Relaxed surfaces of AgInSiSe4 (I-4)

Miller indices refer to the conventional cell with roughly a = 5.8 Å, c = 11.0 Å. A slab's termination, or an adsorbate's site, needn't be the most stable one. Unless it was free, the lattice is the bulk crystal's, which may come from another functional.

A (101) slab (3 Ag, 3 In, 12 Se and 3 Si atoms), relaxed in r2SCAN+rVV10 with the first 9 atoms held:
21
Lattice="5.7549 0 0 -2.8775 6.0818 0 0 0 28.9938" pbc="T T F"
Ag 2.877 3.359 11.654
Se 1.124 1.462 12.27
In 0 5.719 12.921
Se -1.437 3.744 13.851
Si 0 1.998 14.189
Se 4.631 0.103 14.802
Se 1.437 2.681 15.831
Ag 2.877 0.636 16.724
Se -1.754 4.821 17.34
Se 1.316 4.237 7.303
Se 1.369 0.227 8.428
In 2.538 2.466 8.668
Si 0.014 4.779 9.079
Se -0.974 2.807 9.811
Se 1.424 5.458 10.74
In -0.011 2.992 18.047
Se 4.287 1.001 18.871
Si 2.935 5.405 19.324
Se 1.854 3.4 19.847
Ag 0.031 4.704 20.883
Se 0.968 0.054 21.201

A (100) slab (4 Ag, 4 In, 16 Se and 4 Si atoms), relaxed in r2SCAN+rVV10:
28
Lattice="5.7549 0 0 0 10.7161 0 0 0 25.9065" pbc="T T F"
Se 0.943 3.869 7.125
Se 4.163 6.318 7.465
In 2.999 4.192 8.442
Si 5.722 5.274 8.654
Se 1.422 6.709 9.706
Ag 5.65 0.197 9.778
Se 3.922 9.168 10.061
Se 1.927 1.476 10.173
Se 4.797 3.75 10.165
Ag 2.862 5.162 11.345
In 5.689 7.898 11.548
Si 2.844 10.649 11.495
Se 4.387 1.147 12.709
Se 1.709 9.239 12.933
Se 1.168 3.881 12.974
Se 4.246 6.505 13.197
In 2.944 2.54 14.358
Si 0.034 5.291 14.411
Ag 0.016 10.52 14.561
Se 0.951 6.834 15.734
Se 3.836 9.108 15.741
Se 4.711 3.81 15.846
Ag 2.983 5.555 16.129
Se 1.456 1.351 16.2
Si 2.91 10.632 17.253
In 5.633 9.55 17.465
Se 4.47 0.96 18.442
Se 1.935 9.227 18.782

A (112) slab (4 Ag, 4 In, 16 Se and 4 Si atoms), relaxed in r2SCAN+rVV10 with the first 10 atoms held:
28
Lattice="6.7282 0 0 0 8.1387 0 0 0 27.4089" pbc="T T F"
Si 4.267 0 11.451
Ag 4.267 4.069 11.451
In 0.903 6.104 11.451
Se 0.841 2.259 13.681
Se 4.27 7.917 13.728
Se 0.573 5.88 14.034
Se 3.999 4.291 14.084
Ag 1.806 0 14.692
In 5.17 2.035 14.692
Si 1.806 4.069 14.692
Se 1.986 4.269 7.232
Se 5.808 1.899 7.429
Se 5.28 5.364 7.403
Si 0.013 3.883 8.203
In 3.753 3.01 8.524
Ag 5.912 7.551 8.478
Se 3.295 6.347 10.405
Se 0.088 3.804 10.524
Se 3 1.811 10.763
Se 6.47 0.228 10.89
Se 5.057 6.274 16.337
Se 1.844 3.972 17.02
Se 4.703 1.705 17.257
Ag 5.971 3.999 17.261
Se 1.245 0.193 17.59
In 2.907 6.32 17.828
Si 5.746 7.826 17.843
Se 4.662 7.132 19.72

A (121) slab (5 Ag, 5 In, 20 Se and 5 Si atoms), relaxed in r2SCAN+rVV10 with the first 11 atoms held:
35
Lattice="6.7282 0 0 0.6555 10.5393 0 0 0 25.8566" pbc="T T F"
Ag 4.922 9.121 10.984
Se 5.496 2.877 11.149
Si 2.461 6.132 12.235
Se 4.655 6.778 12.205
Se 3.303 0.386 12.677
Se 2.464 3.947 12.91
In 1.558 9.907 12.861
Ag 6.728 3.142 13.486
Se 1.229 7.438 13.652
Si 4.267 0.153 14.738
Se 6.461 0.799 14.708
Se 6.982 8.425 6.608
Se 5.782 1.663 7.646
Si 5.352 7.583 7.592
Se 5.169 5.333 7.825
Se 3.572 8.628 8.523
In 3.798 0.502 8.767
Ag 2.897 4.72 8.852
Se 2.193 2.336 9.64
Si 6.751 1.63 9.69
Se 1.468 6.407 10.165
Se 0.693 9.969 10.348
In 5.846 5.318 10.423
Se 5.792 4.882 15.221
Se 4.669 8.505 15.309
In 3.367 3.994 15.482
Se 3.149 1.452 16.25
Ag 2.162 8.18 16.273
Se 2.157 5.622 17.078
Si 6.781 4.675 17.343
Ag 5.462 1.155 17.454
In 6.12 8.114 17.474
Se 1.126 9.744 18.079
Se 0.464 2.78 18.341
Se 5.543 6.002 18.712
